Relaxed structures from a DFT study of SiH3CH3 adsorbed on Co/Si-terminated CoSi(100)

They can include metastable forms and reference structures, such as a clean host or a free molecule. Learned potentials proposed many of the starting structures, and made any amorphous part.

A slab (CCo48H6Si49), relaxed in rev-vdW-DF2 with the first 48 atoms held:
104
Lattice="12.4992 0 0 -3.1248 9.3744 0 0 0 25" pbc="T T F"
Co 0 2.219 6
Co 6.25 2.219 6
Co 3.125 5.344 6
Co 9.374 5.344 6
Co 0 8.469 6
Co 6.25 8.469 6
Si 0.983 0 6.055
Si 7.232 0 6.055
Si 4.107 3.125 6.055
Si 10.357 3.125 6.055
Si 0.983 6.25 6.055
Si 7.232 6.25 6.055
Si 4.687 0.58 6.874
Si 10.937 0.58 6.874
Co 2.468 1.562 6.929
Co 8.718 1.562 6.929
Si 1.562 3.704 6.874
Si 7.812 3.704 6.874
Co -0.657 4.687 6.929
Co 5.593 4.687 6.929
Si -1.562 6.829 6.874
Si 4.687 6.829 6.874
Co 2.468 7.812 6.929
Co 8.718 7.812 6.929
Co 4.687 2.468 8.21
Co 10.937 2.468 8.21
Co 1.562 5.593 8.21
Co 7.812 5.593 8.21
Co -1.562 8.718 8.21
Co 4.687 8.718 8.21
Si 0.58 1.562 8.264
Si 6.829 1.562 8.264
Si 3.704 4.687 8.264
Si 9.954 4.687 8.264
Si 0.58 7.812 8.264
Si 6.829 7.812 8.264
Co 5.344 0 9.139
Co 11.594 0 9.139
Si 3.125 0.983 9.084
Si 9.374 0.983 9.084
Co 2.219 3.125 9.139
Co 8.469 3.125 9.139
Si 0 4.107 9.084
Si 6.25 4.107 9.084
Co -0.906 6.25 9.139
Co 5.344 6.25 9.139
Si 3.125 7.232 9.084
Si 9.374 7.232 9.084
Co 0.013 2.218 10.419
Co 6.266 2.213 10.424
Co 3.137 5.34 10.423
Co 9.384 5.34 10.428
Co 0.013 8.477 10.431
Co 6.26 8.468 10.426
Si 0.985 0.005 10.498
Si 7.234 0 10.497
Si 4.111 3.129 10.487
Si 10.358 3.121 10.494
Si 0.982 6.246 10.493
Si 7.231 6.25 10.492
Si 4.705 0.566 11.299
Si 10.945 0.574 11.302
Co 8.744 1.54 11.316
Co 2.469 1.564 11.348
Si 1.578 3.695 11.304
Si 7.816 3.695 11.305
Co -0.646 4.66 11.309
Co 5.609 4.664 11.305
Si -1.561 6.828 11.295
Si 4.692 6.821 11.302
Co 2.482 7.777 11.312
Co 8.729 7.791 11.307
Co 4.736 2.483 12.592
Co 11.002 2.497 12.621
Co 1.59 5.577 12.611
Co 7.849 5.618 12.611
Co -1.514 8.741 12.618
Co 4.728 8.736 12.615
Si 0.614 1.544 12.85
Si 6.861 1.547 12.846
Si 3.729 4.667 12.837
Si 9.966 4.679 12.837
Si 0.623 7.775 12.859
Si 6.856 7.798 12.856
Co 8.46 3.074 13.414
Co -0.924 6.213 13.385
Co 5.325 6.198 13.405
Co 2.221 9.317 13.403
Co 8.459 9.33 13.407
Si 3.245 0.9 13.461
Si 9.475 0.95 13.471
Co 2.276 3.016 13.545
Si 0.052 4.074 13.494
Si 6.338 4.073 13.469
Si 3.21 7.177 13.47
Si 9.461 7.201 13.461
H 2.992 3.034 14.899
H -0.174 3.897 15.202
Si 1.353 3.34 15.548
H 0.386 1.106 16.058
H 1.727 4.54 16.361
C 0.917 1.877 16.638
H 1.846 1.427 17.025
H 0.291 2.181 17.488

A slab (CCo48H6Si49), relaxed in rev-vdW-DF2 with the first 48 atoms held:
104
Lattice="12.4992 0 0 -3.1248 9.3744 0 0 0 25" pbc="T T F"
Co 0 2.219 6
Co 6.25 2.219 6
Co 3.125 5.344 6
Co 9.374 5.344 6
Co 0 8.469 6
Co 6.25 8.469 6
Si 0.983 0 6.055
Si 7.232 0 6.055
Si 4.107 3.125 6.055
Si 10.357 3.125 6.055
Si 0.983 6.25 6.055
Si 7.232 6.25 6.055
Si 4.687 0.58 6.874
Si 10.937 0.58 6.874
Co 2.468 1.562 6.929
Co 8.718 1.562 6.929
Si 1.562 3.704 6.874
Si 7.812 3.704 6.874
Co -0.657 4.687 6.929
Co 5.593 4.687 6.929
Si -1.562 6.829 6.874
Si 4.687 6.829 6.874
Co 2.468 7.812 6.929
Co 8.718 7.812 6.929
Co 4.687 2.468 8.21
Co 10.937 2.468 8.21
Co 1.562 5.593 8.21
Co 7.812 5.593 8.21
Co -1.562 8.718 8.21
Co 4.687 8.718 8.21
Si 0.58 1.562 8.264
Si 6.829 1.562 8.264
Si 3.704 4.687 8.264
Si 9.954 4.687 8.264
Si 0.58 7.812 8.264
Si 6.829 7.812 8.264
Co 5.344 0 9.139
Co 11.594 0 9.139
Si 3.125 0.983 9.084
Si 9.374 0.983 9.084
Co 2.219 3.125 9.139
Co 8.469 3.125 9.139
Si 0 4.107 9.084
Si 6.25 4.107 9.084
Co -0.906 6.25 9.139
Co 5.344 6.25 9.139
Si 3.125 7.232 9.084
Si 9.374 7.232 9.084
Co 0.01 2.216 10.42
Co 6.266 2.212 10.423
Co 3.14 5.341 10.421
Co 9.385 5.34 10.427
Co 0.016 8.478 10.429
Co 6.262 8.467 10.426
Si 0.986 0.002 10.494
Si 4.111 3.128 10.489
Si 10.357 3.121 10.492
Si 0.985 6.249 10.484
Si 7.232 6.249 10.495
Si 4.111 9.371 10.495
Si 4.704 0.564 11.304
Si 10.944 0.57 11.307
Co 8.74 1.536 11.316
Si 1.577 3.696 11.31
Si 7.816 3.692 11.305
Co -0.646 4.664 11.303
Co 5.609 4.66 11.306
Si -1.557 6.818 11.305
Si 4.695 6.817 11.303
Co 2.484 7.78 11.311
Co 8.732 7.788 11.314
Co 2.473 1.566 11.35
Co 4.74 2.477 12.594
Co 10.991 2.497 12.616
Co 1.598 5.593 12.591
Co 7.854 5.612 12.611
Co -1.509 8.731 12.607
Co 4.733 8.734 12.614
Si 0.608 1.538 12.813
Si 6.859 1.54 12.843
Si 9.975 4.672 12.835
Si 0.614 7.78 12.845
Si 3.727 4.65 12.858
Si 6.861 7.794 12.864
Co 8.46 3.07 13.413
Co -0.911 6.19 13.42
Co 5.328 6.191 13.403
Co 2.219 9.312 13.41
Co 8.468 9.329 13.417
Si 3.238 0.925 13.48
Si 9.476 0.947 13.476
Si 0.08 4.073 13.454
Si 6.339 4.069 13.472
Si 3.22 7.175 13.468
Si 9.469 7.196 13.473
Co 2.242 3.019 13.554
H 2.747 3.684 14.809
H -0.277 1.106 15.602
Si 1.764 2.58 15.836
H 1.192 0.122 15.89
C 0.678 1.055 16.16
H 1.021 3.737 16.443
H 2.985 2.37 16.684
H 0.44 1.03 17.236

A slab (CCo48H6Si49), relaxed in rev-vdW-DF2 with the first 48 atoms held:
104
Lattice="12.4992 0 0 -3.1248 9.3744 0 0 0 25" pbc="T T F"
Co 0 2.219 6
Co 6.25 2.219 6
Co 3.125 5.344 6
Co 9.374 5.344 6
Co 0 8.469 6
Co 6.25 8.469 6
Si 0.983 0 6.055
Si 7.232 0 6.055
Si 4.107 3.125 6.055
Si 10.357 3.125 6.055
Si 0.983 6.25 6.055
Si 7.232 6.25 6.055
Si 4.687 0.58 6.874
Si 10.937 0.58 6.874
Co 2.468 1.562 6.929
Co 8.718 1.562 6.929
Si 1.562 3.704 6.874
Si 7.812 3.704 6.874
Co -0.657 4.687 6.929
Co 5.593 4.687 6.929
Si -1.562 6.829 6.874
Si 4.687 6.829 6.874
Co 2.468 7.812 6.929
Co 8.718 7.812 6.929
Co 4.687 2.468 8.21
Co 10.937 2.468 8.21
Co 1.562 5.593 8.21
Co 7.812 5.593 8.21
Co -1.562 8.718 8.21
Co 4.687 8.718 8.21
Si 0.58 1.562 8.264
Si 6.829 1.562 8.264
Si 3.704 4.687 8.264
Si 9.954 4.687 8.264
Si 0.58 7.812 8.264
Si 6.829 7.812 8.264
Co 5.344 0 9.139
Co 11.594 0 9.139
Si 3.125 0.983 9.084
Si 9.374 0.983 9.084
Co 2.219 3.125 9.139
Co 8.469 3.125 9.139
Si 0 4.107 9.084
Si 6.25 4.107 9.084
Co -0.906 6.25 9.139
Co 5.344 6.25 9.139
Si 3.125 7.232 9.084
Si 9.374 7.232 9.084
Co 0.016 2.214 10.424
Co 6.262 2.218 10.419
Co 3.135 5.34 10.428
Co 9.387 5.34 10.423
Co 0.011 8.468 10.427
Co 6.262 8.477 10.431
Si 0.985 0 10.496
Si 7.234 0.006 10.499
Si 4.108 3.121 10.494
Si 10.36 3.13 10.488
Si 7.232 6.246 10.492
Si 0.981 6.25 10.492
Si 4.696 0.574 11.303
Si 10.955 0.567 11.298
Co 2.494 1.541 11.315
Co 8.718 1.564 11.348
Si 1.566 3.696 11.305
Si 7.828 3.695 11.303
Co -0.641 4.665 11.306
Co 5.603 4.66 11.308
Si -1.558 6.821 11.301
Si 4.689 6.829 11.294
Co 2.481 7.791 11.307
Co 8.732 7.778 11.311
Co 4.752 2.497 12.621
Co 10.984 2.484 12.592
Co 1.599 5.618 12.611
Co 7.84 5.576 12.609
Co -1.522 8.738 12.614
Co 4.736 8.742 12.62
Si 0.61 1.549 12.845
Si 3.717 4.679 12.837
Si 9.978 4.666 12.84
Si 6.863 1.543 12.861
Si 0.605 7.798 12.852
Si 6.874 7.774 12.86
Co 2.21 3.075 13.413
Co -0.925 6.199 13.406
Co 5.327 6.211 13.384
Co 2.209 9.327 13.409
Co 8.47 9.319 13.402
Si 9.495 0.899 13.457
Si 3.224 0.951 13.469
Co 8.52 3.018 13.549
Si 0.088 4.074 13.47
Si 6.301 4.072 13.493
Si 3.213 7.199 13.459
Si 9.461 7.18 13.467
H 9.213 2.904 14.911
H 6.075 3.905 15.203
Si 7.619 3.402 15.554
H 8.145 5.773 16.059
H 7.203 2.218 16.372
C 8.136 4.839 16.64
H 9.154 4.669 17.022
H 7.454 4.956 17.494

A slab (CCo48H6Si49), relaxed in rev-vdW-DF2 with the first 48 atoms held:
104
Lattice="12.4992 0 0 -3.1248 9.3744 0 0 0 25" pbc="T T F"
Co 0 2.219 6
Co 6.25 2.219 6
Co 3.125 5.344 6
Co 9.374 5.344 6
Co 0 8.469 6
Co 6.25 8.469 6
Si 0.983 0 6.055
Si 7.232 0 6.055
Si 4.107 3.125 6.055
Si 10.357 3.125 6.055
Si 0.983 6.25 6.055
Si 7.232 6.25 6.055
Si 4.687 0.58 6.874
Si 10.937 0.58 6.874
Co 2.468 1.562 6.929
Co 8.718 1.562 6.929
Si 1.562 3.704 6.874
Si 7.812 3.704 6.874
Co -0.657 4.687 6.929
Co 5.593 4.687 6.929
Si -1.562 6.829 6.874
Si 4.687 6.829 6.874
Co 2.468 7.812 6.929
Co 8.718 7.812 6.929
Co 4.687 2.468 8.21
Co 10.937 2.468 8.21
Co 1.562 5.593 8.21
Co 7.812 5.593 8.21
Co -1.562 8.718 8.21
Co 4.687 8.718 8.21
Si 0.58 1.562 8.264
Si 6.829 1.562 8.264
Si 3.704 4.687 8.264
Si 9.954 4.687 8.264
Si 0.58 7.812 8.264
Si 6.829 7.812 8.264
Co 5.344 0 9.139
Co 11.594 0 9.139
Si 3.125 0.983 9.084
Si 9.374 0.983 9.084
Co 2.219 3.125 9.139
Co 8.469 3.125 9.139
Si 0 4.107 9.084
Si 6.25 4.107 9.084
Co -0.906 6.25 9.139
Co 5.344 6.25 9.139
Si 3.125 7.232 9.084
Si 9.374 7.232 9.084
Co 0.016 2.229 10.429
Co 6.262 2.217 10.426
Co 3.141 5.337 10.423
Co 9.385 5.34 10.42
Co 0.015 8.466 10.421
Co 6.261 8.465 10.427
Si 0.985 0 10.484
Si 7.232 0 10.495
Si 4.111 3.122 10.495
Si 10.361 3.127 10.494
Si 7.232 6.245 10.492
Si 0.986 6.252 10.489
Si 4.695 0.568 11.303
Si 10.943 0.568 11.304
Co 2.484 1.531 11.311
Co 8.732 1.538 11.314
Si 1.579 3.689 11.304
Si 7.819 3.694 11.307
Co 5.615 4.66 11.316
Si -1.548 6.821 11.31
Si 4.691 6.817 11.305
Co 2.484 7.785 11.306
Co 8.729 7.788 11.303
Co -0.651 4.691 11.35
Co 4.733 2.484 12.614
Co 10.991 2.481 12.606
Co 1.616 5.602 12.593
Co 7.867 5.621 12.616
Co -1.526 8.718 12.591
Co 4.73 8.737 12.61
Si 0.614 1.531 12.845
Si 3.734 4.665 12.843
Si 9.983 4.663 12.813
Si 6.85 7.796 12.835
Si 6.861 1.544 12.864
Si 0.602 7.775 12.857
Co 2.219 3.062 13.411
Co 8.469 3.079 13.417
Co 5.335 6.195 13.412
Co 2.204 9.316 13.403
Co 8.464 9.314 13.42
Si 3.22 0.925 13.468
Si 9.47 0.946 13.473
Si 0.113 4.05 13.479
Si 6.351 4.071 13.476
Si 3.214 7.194 13.472
Si 9.455 7.197 13.454
Co -0.882 6.145 13.553
H -0.374 6.811 14.806
H 9.116 4.216 15.599
Si -1.355 5.707 15.837
H 10.592 3.246 15.902
C 10.068 4.176 16.163
H -2.1 6.863 16.442
H -0.13 5.505 16.681
H 9.826 4.155 17.238

A slab (CCo48H6Si49), relaxed in rev-vdW-DF2 with the first 48 atoms held:
104
Lattice="12.4992 0 0 -3.1248 9.3744 0 0 0 25" pbc="T T F"
Co 0 2.219 6
Co 6.25 2.219 6
Co 3.125 5.344 6
Co 9.374 5.344 6
Co 0 8.469 6
Co 6.25 8.469 6
Si 0.983 0 6.055
Si 7.232 0 6.055
Si 4.107 3.125 6.055
Si 10.357 3.125 6.055
Si 0.983 6.25 6.055
Si 7.232 6.25 6.055
Si 4.687 0.58 6.874
Si 10.937 0.58 6.874
Co 2.468 1.562 6.929
Co 8.718 1.562 6.929
Si 1.562 3.704 6.874
Si 7.812 3.704 6.874
Co -0.657 4.687 6.929
Co 5.593 4.687 6.929
Si -1.562 6.829 6.874
Si 4.687 6.829 6.874
Co 2.468 7.812 6.929
Co 8.718 7.812 6.929
Co 4.687 2.468 8.21
Co 10.937 2.468 8.21
Co 1.562 5.593 8.21
Co 7.812 5.593 8.21
Co -1.562 8.718 8.21
Co 4.687 8.718 8.21
Si 0.58 1.562 8.264
Si 6.829 1.562 8.264
Si 3.704 4.687 8.264
Si 9.954 4.687 8.264
Si 0.58 7.812 8.264
Si 6.829 7.812 8.264
Co 5.344 0 9.139
Co 11.594 0 9.139
Si 3.125 0.983 9.084
Si 9.374 0.983 9.084
Co 2.219 3.125 9.139
Co 8.469 3.125 9.139
Si 0 4.107 9.084
Si 6.25 4.107 9.084
Co -0.906 6.25 9.139
Co 5.344 6.25 9.139
Si 3.125 7.232 9.084
Si 9.374 7.232 9.084
Co 0.015 2.217 10.426
Co 6.265 2.232 10.433
Co 3.135 5.341 10.423
Co 9.385 5.339 10.424
Co 0.01 8.465 10.428
Co 6.265 8.466 10.419
Si 0.983 -0.001 10.495
Si 7.234 0 10.484
Si 4.111 3.132 10.499
Si 10.36 3.123 10.494
Si 0.981 6.246 10.492
Si 7.23 6.248 10.5
Si 4.692 0.574 11.305
Si 10.948 0.565 11.301
Co 2.488 1.54 11.311
Co 8.737 1.525 11.311
Si 1.57 3.695 11.305
Si 7.834 3.693 11.292
Co -0.636 4.66 11.316
Si -1.559 6.816 11.305
Si 4.695 6.824 11.303
Co 2.474 7.795 11.296
Co 8.734 7.778 11.311
Co 5.592 4.695 11.364
Co 4.739 2.489 12.615
Co 10.988 2.483 12.607
Co 1.614 5.62 12.617
Co 7.851 5.588 12.618
Co -1.52 8.736 12.612
Co 4.729 8.713 12.592
Si 6.864 1.529 12.844
Si 3.733 4.672 12.848
Si 0.601 7.801 12.839
Si 0.615 1.545 12.854
Si 9.984 4.67 12.854
Si 6.865 7.783 12.851
Co 2.216 3.078 13.409
Co 8.486 3.054 13.382
Co -0.913 6.196 13.41
Si 3.181 7.211 13.443
Co 2.209 9.323 13.424
Co 8.462 9.317 13.403
Si 9.479 0.924 13.461
Si 3.218 0.953 13.473
Si 6.356 4.013 13.5
Si 0.103 4.069 13.478
Si 9.464 7.19 13.476
Co 5.344 6.202 13.551
H 5.388 6.903 14.901
H 6.031 3.738 15.259
Si 5.532 5.244 15.58
H 3.234 4.377 15.982
H 6.689 5.595 16.462
C 3.977 4.925 16.582
H 3.527 5.886 16.876
H 4.199 4.347 17.49
